Relaxed structures from a DFT study of interstitial H at the intrinsic stacking fault on (111) in InP (F-43m)

They can include metastable forms, forms that only their symmetry keeps from distorting, and reference structures, such as a clean host or a free molecule. Many lattices were held, and may come from another functional. Learned potentials proposed many of the starting structures, and made any amorphous part.

A periodic cell with the fault and a point defect at one site (1 H, 96 In and 96 P atoms, charge +1), relaxed in r2SCAN:
193
Lattice="12.6145 -7.283 0 0 14.566 0 0 0 27.4822" pbc="T T T"
P 6.299 -3.638 2.554
P 10.512 -3.641 2.559
P 0.001 -0.001 2.561
P 4.207 -0.001 2.559
P 8.41 -0.001 2.562
P 2.103 3.642 2.56
P 6.316 3.645 2.554
P 10.512 3.64 2.559
P 0.001 7.273 2.555
P 4.205 7.282 2.562
P 8.409 7.282 2.559
P 2.104 10.923 2.559
In 8.402 -4.851 3.39
In 2.104 -1.215 3.405
In 6.309 -1.213 3.412
In 10.511 -1.215 3.412
In 0.001 2.428 3.405
In 4.214 2.432 3.39
In 8.412 2.425 3.412
In 2.105 6.068 3.412
In 6.307 6.07 3.412
In 10.512 6.067 3.405
In 0.001 9.7 3.391
In 4.205 9.708 3.412
P 2.104 -1.216 5.989
P 6.308 -1.214 5.992
P 10.511 -1.217 5.992
P 0.001 2.426 5.989
P 4.236 2.443 5.969
P 8.413 2.424 5.992
P 2.105 6.066 5.992
P 6.309 6.069 5.992
P 10.512 6.066 5.989
P 0.001 9.675 5.969
P 4.203 9.707 5.992
P 8.381 9.726 5.969
In 8.409 -2.423 6.849
In 2.14 1.233 6.78
In 6.315 1.209 6.849
In 10.508 1.207 6.849
In 0.001 4.857 6.838
In 4.207 4.861 6.849
In 8.407 4.851 6.839
In 2.109 8.49 6.85
In 6.301 8.492 6.849
In 10.476 8.516 6.781
In 0.001 12.095 6.781
In 4.21 12.134 6.839
P 10.45 -6.034 9.384
P 8.41 -2.43 9.427
P 6.309 1.212 9.427
P 10.513 1.212 9.428
P 2.169 1.25 9.383
P 8.397 4.845 9.419
P 0 4.869 9.419
P 4.207 4.854 9.427
P 2.103 8.495 9.428
P 6.308 8.495 9.427
P 0.001 12.066 9.384
P 4.219 12.128 9.419
In 0.003 0.002 9.657
In 10.523 -3.608 10.297
In 4.232 -0.029 10.297
In 8.411 -0.002 10.293
In 6.299 3.634 10.302
In 10.479 3.632 10.298
In 2.093 3.676 10.296
In 0.001 7.292 10.303
In 4.206 7.282 10.293
In 8.386 7.254 10.297
In 2.137 10.915 10.298
In 6.317 10.917 10.303
H 12.593 7.244 11.816
P 10.512 -3.631 12.874
P 4.216 -0.01 12.874
P 8.409 -0.002 12.871
P 6.308 3.64 12.88
P 10.501 3.634 12.875
P 2.101 3.653 12.874
P -0.001 7.28 12.881
P 4.204 7.281 12.871
P 8.398 7.274 12.874
P 2.111 10.918 12.876
P 6.305 10.923 12.88
P 12.611 7.277 13.235
In 8.402 -2.422 13.746
In 6.316 1.214 13.746
In 10.508 1.203 13.746
In 4.211 4.861 13.746
In 2.105 8.486 13.746
In 6.296 8.497 13.746
In 12.613 -2.425 13.761
In 2.196 1.266 13.8
In 12.613 4.744 13.813
In 8.405 4.851 13.76
In 10.416 8.548 13.806
In 4.207 12.133 13.761
P 4.203 -2.427 16.333
P 8.407 -2.427 16.321
P 6.307 1.214 16.321
P 10.51 1.212 16.322
P -0.001 4.854 16.332
P 4.204 4.856 16.321
P 8.409 4.855 16.332
P 2.102 8.495 16.322
P 6.304 8.496 16.321
P 10.496 -6.061 16.366
P 2.114 1.221 16.361
P 12.613 4.836 16.371
In 6.308 -3.643 17.184
In 10.507 -3.627 17.203
In 4.218 -0.003 17.202
In 8.408 -0.001 17.183
In 6.304 3.64 17.184
In 10.499 3.629 17.205
In 2.106 3.655 17.202
In -0.001 7.285 17.185
In 4.204 7.282 17.184
In 8.393 7.279 17.203
In 12.613 7.282 17.193
In 2.113 10.912 17.205
P 6.307 -3.641 19.754
P 10.51 -3.635 19.768
P -0.001 0.002 19.76
P 4.208 0 19.767
P 8.408 0.001 19.753
P 12.613 0.003 19.755
P 2.102 3.647 19.767
P 6.305 3.642 19.754
P 10.506 3.639 19.77
P 4.204 7.284 19.754
P 8.403 7.283 19.768
P 2.106 10.922 19.77
In 8.407 -4.853 20.618
In 2.103 -1.213 20.616
In 6.311 -1.215 20.617
In 10.511 -1.206 20.618
In -0.001 2.431 20.616
In 4.205 2.43 20.617
In 8.403 2.426 20.619
In 2.101 6.076 20.617
In 6.301 6.067 20.618
In 10.51 6.07 20.616
In -0.001 9.71 20.618
In 4.21 9.709 20.618
P 8.408 -4.854 23.189
P 2.101 -1.212 23.187
P 6.308 -1.213 23.188
P 10.511 -1.21 23.188
P -0.001 2.428 23.187
P 4.205 2.429 23.189
P 8.407 2.428 23.189
P 2.102 6.073 23.188
P 6.304 6.07 23.188
P 10.512 6.071 23.187
P -0.001 9.712 23.189
P 4.206 9.711 23.189
In 10.511 -6.067 24.041
In 4.204 -2.426 24.037
In 8.411 -2.426 24.042
In 2.103 1.216 24.041
In 6.306 1.214 24.043
In 10.511 1.217 24.043
In 0 4.856 24.037
In 4.203 4.857 24.042
In 8.409 4.857 24.037
In 2.103 8.499 24.042
In 6.308 8.497 24.043
In -0.001 12.139 24.041
P 10.512 -6.069 26.615
P 4.203 -2.426 26.61
P 8.41 -2.427 26.616
P 2.103 1.215 26.615
P 6.307 1.214 26.616
P 10.512 1.214 26.616
P 0 4.854 26.61
P 4.205 4.856 26.616
P 8.411 4.857 26.61
P 2.103 8.497 26.616
P 6.307 8.497 26.616
P 0 12.139 26.615
In 6.304 -3.639 27.46
In 10.513 -3.641 27.464
In 0 0.001 27.464
In 4.205 0 27.465
In 8.41 0 27.467
In 2.102 3.642 27.465
In 6.31 3.644 27.46
In 10.511 3.642 27.464
In 0 7.28 27.461
In 4.205 7.284 27.467
In 8.41 7.283 27.464
In 2.103 10.925 27.464

A periodic cell with the fault and a point defect at one site (1 H, 96 In and 96 P atoms, charge +1), relaxed in r2SCAN:
193
Lattice="12.6145 -7.283 0 0 14.566 0 0 0 27.4822" pbc="T T T"
P 6.303 -3.638 2.566
P 10.508 -3.639 2.562
P 4.2 0.003 2.564
P 8.401 0.005 2.56
P 12.61 0.003 2.562
P 2.098 3.644 2.564
P 6.302 3.644 2.564
P 10.507 3.643 2.566
P 4.202 7.287 2.563
P 8.408 7.286 2.563
P 12.609 7.283 2.563
P 2.099 10.924 2.563
In 8.405 -4.852 3.415
In 12.61 -4.855 3.411
In 6.301 -1.21 3.417
In 10.503 -1.209 3.404
In 4.2 2.43 3.417
In 8.403 2.431 3.417
In 12.61 2.43 3.415
In 2.099 6.073 3.411
In 6.305 6.073 3.411
In 10.507 6.07 3.417
In 4.201 9.714 3.417
In 2.098 13.352 3.411
P 8.403 -4.851 5.993
P 12.607 -4.857 5.99
P 6.296 -1.206 5.996
P 10.494 -1.204 5.982
P 4.197 2.432 5.996
P 8.397 2.432 5.996
P 12.607 2.431 5.994
P 2.098 6.075 5.991
P 6.306 6.076 5.989
P 10.505 6.07 5.996
P 4.2 9.715 5.996
P 2.095 13.35 5.989
In 4.197 -2.423 6.847
In 8.397 -2.422 6.838
In 12.598 -2.42 6.804
In 2.096 1.208 6.835
In 10.501 1.222 6.838
In 4.206 4.864 6.834
In 8.402 4.859 6.848
In 12.608 4.858 6.845
In 2.096 8.503 6.84
In 6.302 8.501 6.845
In 10.503 8.499 6.84
In 6.297 1.22 6.855
P 4.191 -2.418 9.428
P 8.385 -2.414 9.419
P 12.557 -2.395 9.39
P 2.089 1.214 9.418
P 6.29 1.223 9.437
P 10.488 1.228 9.419
P 4.198 4.867 9.417
P 8.394 4.862 9.428
P 12.606 4.859 9.424
P 2.097 8.507 9.423
P 6.3 8.501 9.424
P 10.5 8.496 9.422
In 2.044 3.676 10.146
In 10.48 -3.64 10.245
In 12.597 0.026 10.245
In 4.193 0.004 10.298
In 8.394 0.009 10.287
In 6.297 3.65 10.298
In 10.501 3.654 10.279
In 4.198 7.292 10.276
In 8.399 7.286 10.288
In 12.603 7.285 10.277
In 2.093 10.932 10.288
In 6.291 10.928 10.278
H 3.499 2.829 12.227
P 10.49 -3.684 12.842
P 2.358 3.494 12.759
P 0.026 7.322 12.842
P 4.21 -0.027 12.887
P 8.41 -0.001 12.872
P 10.53 3.639 12.862
P 6.333 3.65 12.886
P 4.218 7.313 12.863
P 8.416 7.275 12.872
P 12.594 7.256 12.864
P 2.113 10.922 12.872
P 6.318 10.909 12.862
In 8.386 -2.425 13.739
In 6.304 1.215 13.748
In 10.497 1.231 13.739
In 8.439 4.849 13.743
In 6.329 8.496 13.748
In 0.011 12.119 13.749
In 4.224 12.116 13.743
In 2.077 1.095 13.796
In 4.296 4.936 13.796
In 2.134 8.514 13.767
In 10.512 8.46 13.766
In 12.289 -2.241 13.853
P 8.421 -2.432 16.315
P 6.316 1.209 16.323
P 10.522 1.206 16.315
P 0.019 4.844 16.349
P 8.427 4.849 16.32
P 2.116 8.496 16.335
P 6.32 8.492 16.324
P 10.52 8.485 16.334
P 0.011 12.13 16.324
P 4.219 12.126 16.32
P 2.106 1.188 16.351
P 4.229 4.865 16.351
In 10.502 -3.661 17.198
In 6.319 -3.648 17.186
In 4.228 -0.019 17.192
In 8.418 -0.005 17.184
In 2.148 3.615 17.182
In 6.335 3.632 17.192
In 10.524 3.634 17.187
In 0.012 7.301 17.198
In 4.221 7.296 17.208
In 8.413 7.271 17.192
In 12.611 7.263 17.207
In 2.115 10.927 17.192
P 2.105 3.641 19.747
P 6.316 -3.643 19.755
P 10.518 -3.643 19.76
P 4.211 -0.005 19.758
P 8.414 -0.002 19.752
P 6.314 3.639 19.759
P 10.518 3.635 19.755
P 0.005 7.279 19.761
P 4.214 7.285 19.77
P 8.416 7.279 19.759
P 2.11 10.921 19.759
P 0.003 14.558 19.77
In 2.11 -1.219 20.622
In 6.314 -1.217 20.618
In 10.513 -1.214 20.619
In 0.006 2.422 20.616
In 4.21 2.425 20.612
In 8.416 2.424 20.618
In 2.11 6.068 20.617
In 6.316 6.065 20.622
In 10.513 6.061 20.623
In 0.006 9.711 20.618
In 4.214 9.715 20.623
In 8.413 9.706 20.618
P 8.412 -4.855 23.187
P 2.104 -1.215 23.191
P 6.309 -1.214 23.187
P 10.513 -1.214 23.187
P 0.002 2.428 23.186
P 4.204 2.429 23.183
P 8.411 2.427 23.187
P 2.103 6.068 23.186
P 6.31 6.068 23.191
P 10.513 6.066 23.191
P 0.002 9.709 23.187
P 4.208 9.712 23.191
In 10.514 -6.07 24.043
In 4.207 -2.426 24.048
In 8.411 -2.427 24.045
In 2.104 1.214 24.044
In 6.307 1.214 24.041
In 10.513 1.214 24.045
In 0.001 4.855 24.044
In 4.206 4.855 24.044
In 8.411 4.854 24.048
In 2.105 8.497 24.043
In 6.31 8.497 24.046
In 0.002 12.136 24.046
P 10.512 -6.068 26.615
P 4.204 -2.426 26.619
P 8.408 -2.426 26.617
P 2.101 1.215 26.616
P 6.304 1.216 26.613
P 10.51 1.215 26.617
P -0.001 4.856 26.616
P 4.203 4.857 26.616
P 8.408 4.856 26.62
P 12.613 4.855 26.618
P 2.102 8.497 26.615
P 6.307 8.499 26.618
In 12.613 -7.283 27.469
In 6.306 -3.64 27.473
In 10.511 -3.641 27.469
In 4.203 0.002 27.471
In 8.406 0.003 27.467
In 2.101 3.643 27.471
In 6.305 3.643 27.471
In 10.51 3.642 27.473
In -0.001 7.284 27.469
In 4.204 7.285 27.469
In 8.41 7.285 27.47
In 2.102 10.924 27.47

A periodic cell with the fault and a point defect at one site (1 H, 96 In and 96 P atoms, charge +1), relaxed in r2SCAN:
193
Lattice="12.6145 -7.283 0 0 14.566 0 0 0 27.4822" pbc="T T T"
In 6.309 -3.63 0.002
In 10.502 -3.643 0.002
In 4.204 -0.004 0.007
In 8.417 -0.006 0.001
In 12.609 0.004 0.007
In 10.521 3.64 0.001
In 8.414 7.287 0.006
In 12.606 7.278 0.002
In 2.1 10.937 0.002
In 2.004 3.586 0.082
In 6.401 3.587 0.064
In 4.202 7.393 0.064
P 12.611 -7.282 2.572
P 6.304 -3.639 2.572
P 10.509 -3.641 2.572
P 4.203 -0.001 2.573
P 8.409 0.002 2.571
P 12.611 0.003 2.574
P 2.082 3.633 2.632
P 6.319 3.635 2.618
P 10.51 3.642 2.572
P 4.203 7.301 2.618
P 8.409 7.286 2.573
P 2.101 10.928 2.572
In 8.405 -4.851 3.434
In 2.098 -1.212 3.435
In 6.308 -1.212 3.434
In 10.509 -1.215 3.434
In 6.315 6.076 3.448
In 10.511 6.068 3.434
In -0.001 9.715 3.434
In 12.59 -4.867 3.466
In 4.204 2.418 3.45
In 8.426 2.419 3.46
In 2.09 6.077 3.45
In 4.202 9.733 3.46
P 8.405 -4.854 6.004
P 12.603 -4.858 6.028
P 2.099 -1.211 6.005
P 6.305 -1.211 6.004
P 10.51 -1.213 6.004
P 4.203 2.427 6.017
P 8.414 2.425 6.023
P 12.613 2.43 6.004
P 2.098 6.072 6.017
P 6.306 6.072 6.015
P 10.508 6.07 6.005
P 4.202 9.72 6.023
In 4.202 -2.418 6.871
In 8.407 -2.426 6.862
In 12.609 -2.425 6.869
In 2.098 1.213 6.869
In 6.307 1.213 6.869
In 10.517 1.211 6.871
In 4.203 4.857 6.868
In 8.409 4.856 6.869
In 12.611 4.858 6.862
In 2.098 8.501 6.869
In 6.305 8.501 6.869
In 10.5 8.493 6.873
P 4.202 -2.424 9.44
P 8.407 -2.427 9.433
P 12.612 -2.426 9.439
P 2.1 1.214 9.439
P 6.305 1.214 9.439
P 10.513 1.213 9.44
P 4.203 4.856 9.438
P 8.407 4.856 9.439
P 12.612 4.856 9.433
P 2.099 8.498 9.439
P 6.305 8.498 9.439
P 10.506 8.496 9.442
In 6.306 -3.64 10.293
In 10.509 -3.64 10.293
In 4.203 0.002 10.299
In 8.408 0 10.293
In 2.1 3.642 10.295
In 6.305 3.642 10.296
In 10.511 3.643 10.293
In -0.001 7.283 10.3
In 4.203 7.284 10.295
In 8.405 7.283 10.3
In 12.612 7.283 10.294
In 2.099 10.927 10.293
P 6.308 -3.642 12.872
P 10.511 -3.64 12.872
P 0 -0.001 12.873
P 4.204 0 12.878
P 8.408 -0.001 12.872
P 2.101 3.642 12.875
P 6.306 3.641 12.875
P 10.511 3.643 12.872
P -0.001 7.283 12.878
P 4.204 7.283 12.875
P 8.408 7.283 12.878
P 2.1 10.924 12.872
In 10.514 -6.068 13.723
In 8.409 -2.428 13.728
In 12.613 -2.429 13.727
In 2.1 1.214 13.727
In 6.307 1.214 13.728
In 10.508 1.215 13.723
In 4.204 4.855 13.728
In 8.409 4.854 13.728
In 2.102 8.498 13.728
In 6.305 8.498 13.727
In -0.001 12.138 13.728
In 4.204 12.135 13.723
P 10.521 -6.065 16.304
P 8.411 -2.428 16.31
P 2.103 1.212 16.31
P 6.309 1.212 16.31
P 10.505 1.218 16.305
P 0 4.855 16.31
P 4.206 4.855 16.311
P 8.412 4.855 16.31
P 2.103 8.498 16.31
P 6.309 8.498 16.31
P 0.001 12.138 16.31
P 4.206 12.129 16.305
In 4.206 -0.01 17.14
In 12.608 0.005 17.14
In 8.419 7.288 17.139
In 6.311 -3.641 17.159
In 10.512 -3.64 17.159
In 0.002 -0.002 17.159
In 8.411 -0.002 17.16
In 2.103 3.641 17.153
In 6.31 3.64 17.154
In 10.515 3.643 17.159
In 4.206 7.284 17.153
In 2.102 10.925 17.16
P 6.312 -3.642 19.739
P 10.514 -3.639 19.739
P 0.004 -0.002 19.739
P 4.208 -0.034 19.718
P 8.412 -0.002 19.739
P 12.589 0.017 19.718
P 2.104 3.641 19.736
P 6.311 3.641 19.737
P 10.516 3.644 19.739
P 4.208 7.283 19.736
P 8.443 7.3 19.717
P 2.103 10.925 19.739
In 4.208 2.386 20.531
In 2.07 6.089 20.531
In 6.347 6.09 20.529
In 12.613 -4.858 20.583
In 8.413 -4.848 20.597
In 6.316 -1.218 20.597
In 10.51 -1.217 20.598
In 8.417 2.425 20.582
In 10.522 6.066 20.597
In 0.002 9.718 20.597
In 4.207 9.716 20.582
In 2.1 13.349 20.598
P 4.207 2.359 23.134
P 2.044 6.106 23.134
P 6.376 6.109 23.132
P 8.41 -4.853 23.176
P 12.599 -4.865 23.163
P 2.104 -1.209 23.177
P 6.312 -1.211 23.176
P 10.518 -1.216 23.177
P 8.43 2.418 23.163
P 10.514 6.068 23.176
P 0.005 9.712 23.176
P 4.207 9.732 23.163
In 4.213 4.86 23.409
In 12.596 -2.459 24.043
In 4.207 -2.41 24.044
In 8.414 -2.426 24.04
In 2.066 1.212 24.043
In 6.348 1.21 24.04
In 10.528 1.207 24.045
In 8.438 4.824 24.04
In 2.12 8.534 24.04
In 6.295 8.537 24.041
In 10.501 8.491 24.045
In 0.003 12.14 24.04
H 4.154 4.825 25.574
P 10.511 -6.068 26.617
P 4.205 -2.425 26.616
P 8.409 -2.427 26.613
P 12.606 -2.423 26.616
P 2.101 1.206 26.616
P 6.308 1.203 26.612
P 10.512 1.215 26.617
P 8.419 4.861 26.613
P 2.092 8.506 26.613
P 6.315 8.504 26.613
P -0.001 12.14 26.613
P 4.198 4.853 26.993

A periodic cell with the fault and a point defect at one site (1 H, 96 In and 96 P atoms, charge +1), relaxed in r2SCAN:
193
Lattice="12.6145 -7.283 0 0 14.566 0 0 0 27.4822" pbc="T T T"
In 6.323 -3.647 0.003
In 10.504 -3.61 0.017
In 6.296 3.636 0.002
In 0.002 7.301 0.003
In 2.125 10.903 0.017
In 4.282 -0.086 0.062
In 2.068 3.752 0.059
In 12.312 7.108 0.112
P 6.31 -3.639 2.573
P 10.502 -3.633 2.58
P 0.027 0.016 2.607
P 4.217 -0.002 2.61
P 8.417 0.006 2.569
P 6.314 3.646 2.571
P 10.519 3.647 2.566
P 2.106 3.655 2.608
P 0.003 7.285 2.573
P 4.213 7.287 2.569
P 8.418 7.287 2.566
P 2.105 10.913 2.58
In 10.515 -1.202 3.442
In 4.221 2.438 3.444
In 8.414 2.431 3.435
In 12.612 2.424 3.442
In 6.312 6.072 3.435
In 4.216 9.708 3.442
In 8.405 9.711 3.442
In 12.604 -4.817 3.451
In 6.332 -1.218 3.452
In 2.11 6.093 3.452
In 10.502 6.064 3.452
In 2.129 13.325 3.452
P 8.411 -4.854 6.009
P 2.104 -1.212 6.015
P 6.315 -1.212 6.017
P 10.516 -1.212 6.01
P 0.002 2.429 6.014
P 4.21 2.431 6.011
P 8.415 2.431 6.004
P 2.107 6.075 6.017
P 6.312 6.073 6.004
P 10.519 6.073 6.013
P 0.002 9.711 6.009
P 4.208 9.713 6.01
In 10.512 -6.063 6.873
In 4.211 -2.427 6.872
In 8.416 -2.427 6.873
In 2.109 1.218 6.869
In 6.314 1.218 6.869
In 10.514 1.215 6.87
In 0.003 4.861 6.871
In 4.212 4.86 6.869
In 8.41 4.856 6.867
In 2.106 8.503 6.873
In 6.309 8.499 6.871
In 0.004 12.136 6.873
P 10.513 -6.068 9.44
P 4.206 -2.426 9.44
P 8.412 -2.427 9.441
P 2.104 1.216 9.438
P 6.31 1.217 9.438
P 10.513 1.215 9.439
P 0.002 4.857 9.44
P 4.208 4.857 9.438
P 8.413 4.858 9.436
P 2.104 8.5 9.441
P 6.308 8.498 9.439
P 0.001 12.14 9.441
In 6.309 -3.64 10.3
In 10.514 -3.64 10.302
In 0.002 0.002 10.3
In 4.207 0.003 10.299
In 8.411 0.002 10.3
In 2.105 3.644 10.299
In 6.31 3.644 10.299
In 10.513 3.642 10.3
In 0.001 7.285 10.3
In 4.206 7.285 10.3
In 8.41 7.285 10.3
In 2.104 10.927 10.303
P 12.613 -7.282 12.878
P 6.305 -3.641 12.877
P 10.511 -3.641 12.879
P 4.203 0.001 12.876
P 8.408 0.001 12.877
P 12.612 0.001 12.877
P 2.101 3.642 12.876
P 6.307 3.643 12.877
P 10.51 3.642 12.877
P 4.204 7.284 12.877
P 8.408 7.284 12.877
P 2.101 10.925 12.879
In 10.51 -6.069 13.734
In 4.203 -2.426 13.734
In 8.407 -2.426 13.733
In 2.101 1.215 13.734
In 6.306 1.215 13.733
In 10.51 1.214 13.735
In -0.001 4.856 13.734
In 4.203 4.856 13.733
In 8.409 4.857 13.734
In 12.612 4.856 13.734
In 2.1 8.496 13.733
In 6.305 8.497 13.734
P 8.402 -2.426 16.313
P 12.609 -2.428 16.314
P 2.097 1.213 16.315
P 6.303 1.214 16.313
P 10.507 1.213 16.315
P 4.201 4.855 16.314
P 8.407 4.856 16.314
P 12.609 4.854 16.315
P 2.098 8.493 16.313
P 6.302 8.497 16.315
P 10.505 8.496 16.315
P 4.2 12.138 16.314
In 10.504 -3.64 17.158
In 4.201 0 17.161
In 8.404 0 17.165
In 12.609 -0.001 17.165
In 2.098 3.642 17.162
In 6.304 3.642 17.16
In 10.506 3.639 17.165
In 4.2 7.282 17.165
In 8.403 7.283 17.165
In 12.609 7.282 17.161
In 2.097 10.92 17.158
In 6.301 10.924 17.164
P 10.496 -3.639 19.735
P 4.199 -0.001 19.74
P 8.4 -0.002 19.743
P 12.606 -0.004 19.743
P 2.097 3.64 19.74
P 6.305 3.643 19.737
P 10.502 3.635 19.744
P 4.197 7.279 19.743
P 8.397 7.281 19.744
P 12.604 7.279 19.74
P 2.094 10.913 19.735
P 6.298 10.922 19.742
In 12.6 -4.852 20.567
In 6.299 -1.217 20.592
In 10.503 -1.214 20.593
In 4.206 2.43 20.581
In 8.399 2.423 20.598
In 12.606 2.423 20.591
In 2.094 6.067 20.593
In 6.296 6.065 20.598
In 10.499 6.064 20.582
In 4.198 9.706 20.593
In 8.4 9.709 20.591
In 2.096 13.342 20.568
P 12.574 -4.84 23.153
P 6.302 -1.219 23.174
P 10.5 -1.217 23.173
P 4.185 2.419 23.161
P 8.387 2.419 23.18
P 12.602 2.416 23.173
P 2.094 6.07 23.174
P 6.287 6.057 23.18
P 10.487 6.057 23.166
P 4.194 9.704 23.173
P 8.391 9.708 23.173
P 2.094 13.313 23.153
In 2.048 1.186 23.9
In 8.403 -2.432 24.032
In 12.607 -2.415 24.025
In 6.286 1.201 24.038
In 10.495 1.21 24.025
In 4.182 4.847 24.038
In 8.387 4.844 24.032
In 12.59 4.846 23.993
In 2.094 8.496 24.033
In 6.294 8.487 24.025
In 10.491 8.483 23.993
In 4.21 12.128 24.025
H 3.453 1.979 26.022
P 2.296 1.327 26.535
P 10.489 -6.034 26.586
P 8.408 -2.422 26.611
P 12.589 -2.405 26.606
P 6.315 1.202 26.623
P 10.518 1.214 26.604
P 4.199 4.87 26.623
P 8.402 4.852 26.611
P 2.106 8.494 26.611
P 6.311 8.504 26.604
P 0.017 12.101 26.586
P 4.21 12.106 26.606
In 8.424 0.004 27.478
In 10.491 3.625 27.477
In 4.215 7.296 27.479
In 8.385 7.274 27.477

A periodic cell with the fault and a point defect at one site (1 H, 96 In and 96 P atoms, charge +1), relaxed in r2SCAN:
193
Lattice="12.6145 -7.283 0 0 14.566 0 0 0 27.4822" pbc="T T T"
In 10.52 -3.648 -0.001
In 10.492 3.635 0
In 4.199 7.301 0
H 4.199 0.003 1.531
P 10.508 -3.642 2.571
P 8.415 0.004 2.568
P 12.61 0 2.568
P 2.09 3.647 2.568
P 6.311 3.647 2.569
P 10.507 3.641 2.571
P 4.2 7.283 2.571
P 8.405 7.282 2.567
P 12.601 7.287 2.568
P 2.097 10.914 2.568
P 6.304 10.914 2.568
P 4.2 0 2.95
In 12.605 -4.853 3.443
In 10.517 -1.217 3.438
In 8.41 2.43 3.444
In 12.603 2.421 3.438
In 2.096 6.078 3.438
In 6.305 6.078 3.438
In 10.498 6.066 3.437
In 4.201 9.705 3.443
In 8.413 9.703 3.438
In 6.399 -1.27 3.507
In 4.2 2.538 3.508
In 2.002 13.297 3.507
P 8.408 -4.856 6.008
P 12.61 -4.854 6.01
P 10.51 -1.215 6.008
P 8.41 2.429 6.011
P 12.611 2.427 6.008
P 2.1 6.07 6.008
P 6.304 6.07 6.008
P 10.508 6.068 6.008
P 4.202 9.708 6.01
P 6.32 -1.223 6.059
P 4.202 2.446 6.06
P 2.084 13.343 6.06
In 8.427 -2.439 6.897
In 2.089 1.22 6.886
In 6.315 1.22 6.886
In 10.512 1.211 6.871
In 12.592 4.844 6.898
In -0.001 4.858 6.871
In 4.202 4.879 6.898
In 8.406 4.858 6.871
In 2.097 8.497 6.872
In 6.308 8.497 6.871
In 10.508 8.494 6.871
In 4.203 12.126 6.886
P 10.51 -6.069 9.441
P 10.51 1.214 9.441
P -0.001 4.857 9.441
P 8.407 4.857 9.441
P 2.1 8.499 9.441
P 6.306 8.499 9.441
P 8.415 -2.431 9.46
P 2.099 1.216 9.452
P 6.307 1.216 9.452
P 4.203 4.865 9.46
P 12.605 4.852 9.46
P 4.203 12.138 9.451
In 12.61 -7.282 10.308
In 6.307 -3.642 10.308
In 10.518 -3.644 10.312
In 4.203 0.002 10.308
In 8.411 0.001 10.308
In 12.613 0.002 10.304
In 2.099 3.646 10.308
In 6.307 3.646 10.308
In 10.502 3.638 10.312
In 4.203 7.294 10.312
In 8.408 7.285 10.304
In 2.099 10.923 10.308
P 12.612 -7.279 12.884
P 6.305 -3.639 12.884
P 10.513 -3.64 12.887
P 4.203 0.003 12.884
P 8.408 0.004 12.884
P 12.612 0.003 12.881
P 2.099 3.645 12.884
P 6.306 3.645 12.884
P 10.507 3.643 12.887
P 4.203 7.29 12.887
P 8.407 7.286 12.881
P 2.1 10.927 12.884
In 10.509 -6.068 13.742
In 4.202 -2.425 13.741
In 8.408 -2.425 13.736
In 12.613 -2.423 13.742
In 2.1 1.217 13.74
In 6.305 1.217 13.74
In 10.51 1.215 13.742
In 4.202 4.859 13.736
In 8.406 4.86 13.742
In 12.612 4.858 13.736
In 2.098 8.5 13.742
In 6.307 8.5 13.742
P 10.508 -6.064 16.32
P 4.201 -2.423 16.32
P 8.404 -2.422 16.315
P 12.61 -2.422 16.32
P 2.098 1.219 16.32
P 6.303 1.219 16.32
P 10.509 1.218 16.321
P 4.201 4.859 16.315
P 8.406 4.861 16.321
P 12.612 4.861 16.315
P 2.098 8.501 16.321
P 6.304 8.502 16.321
In 12.61 -7.279 17.167
In 6.304 -3.636 17.167
In 10.505 -3.635 17.163
In 4.201 0.005 17.168
In 8.406 0.004 17.167
In 12.611 0.005 17.17
In 2.099 3.647 17.167
In 6.303 3.647 17.167
In 10.511 3.648 17.163
In 4.201 7.285 17.163
In 8.406 7.288 17.17
In 2.097 10.93 17.167
P 12.607 -7.278 19.744
P 6.302 -3.637 19.744
P 10.498 -3.632 19.739
P 4.199 0.005 19.746
P 8.405 0.005 19.744
P 12.609 0.005 19.746
P 2.096 3.648 19.744
P 6.302 3.648 19.744
P 10.514 3.651 19.739
P 4.199 7.279 19.739
P 8.404 7.288 19.746
P 2.096 10.928 19.744
In 8.403 -4.852 20.596
In 12.6 -4.845 20.575
In 2.095 -1.21 20.589
In 6.303 -1.209 20.589
In 10.507 -1.207 20.596
In 4.199 2.434 20.589
In 8.412 2.437 20.575
In 12.61 2.431 20.596
In 2.095 6.074 20.596
In 6.303 6.074 20.596
In 10.505 6.076 20.596
In 4.199 9.706 20.575
P 12.579 -4.835 23.154
P 6.302 -1.21 23.173
P 10.506 -1.208 23.176
P 4.198 2.432 23.173
P 8.432 2.448 23.154
P 12.609 2.429 23.176
P 2.094 6.072 23.176
P 6.303 6.072 23.176
P 10.505 6.075 23.176
P 4.198 9.681 23.154
P 8.402 9.712 23.176
P 2.095 13.355 23.173
In 8.408 -2.427 24.02
In 12.608 -2.418 24.034
In 2.06 1.238 23.966
In 6.336 1.238 23.967
In 10.511 1.214 24.034
In 4.198 4.864 24.02
In 8.404 4.866 24.034
In 12.603 4.856 24.02
In 2.09 8.497 24.034
In 6.307 8.496 24.034
In 10.499 8.497 24.034
In 4.199 12.101 23.966
P 8.421 -2.437 26.6
P 12.611 -2.427 26.613
P 10.504 1.213 26.613
P 2.033 1.251 26.569
P 6.363 1.251 26.57
P 12.59 4.846 26.601
P 4.199 4.878 26.601
P 8.4 4.856 26.613
P 2.095 8.501 26.613
P 6.302 8.5 26.613
P 10.507 8.496 26.613
P 4.199 12.068 26.57
In 4.198 0.001 26.845
In 6.341 -3.645 27.478
In 8.427 -0.031 27.478
In 12.608 0.001 27.476
In 2.112 3.679 27.478
In 6.285 3.679 27.478
In 8.404 7.284 27.476
In 12.585 7.252 27.478
In 2.057 10.921 27.478
